Relaxed surfaces of YSiI (P-3m1)

Miller indices refer to the conventional cell with roughly a = 4.1 Å, c = 11.5 Å. A slab's termination, or an adsorbate's site, needn't be the most stable one. Unless it was free, the lattice is the bulk crystal's, which may come from another functional.

A (0001) slab (2 I, 2 Si and 2 Y atoms), relaxed in r2SCAN:
6
Lattice="4.1198 0 0 -2.0599 3.5679 0 0 0 23.1549" pbc="T T F"
I 2.06 1.189 7.65
Y 0 0 9.705
Si 0 2.379 11.48
Si 2.06 1.189 11.675
Y 0 0 13.45
I 0 2.379 15.505
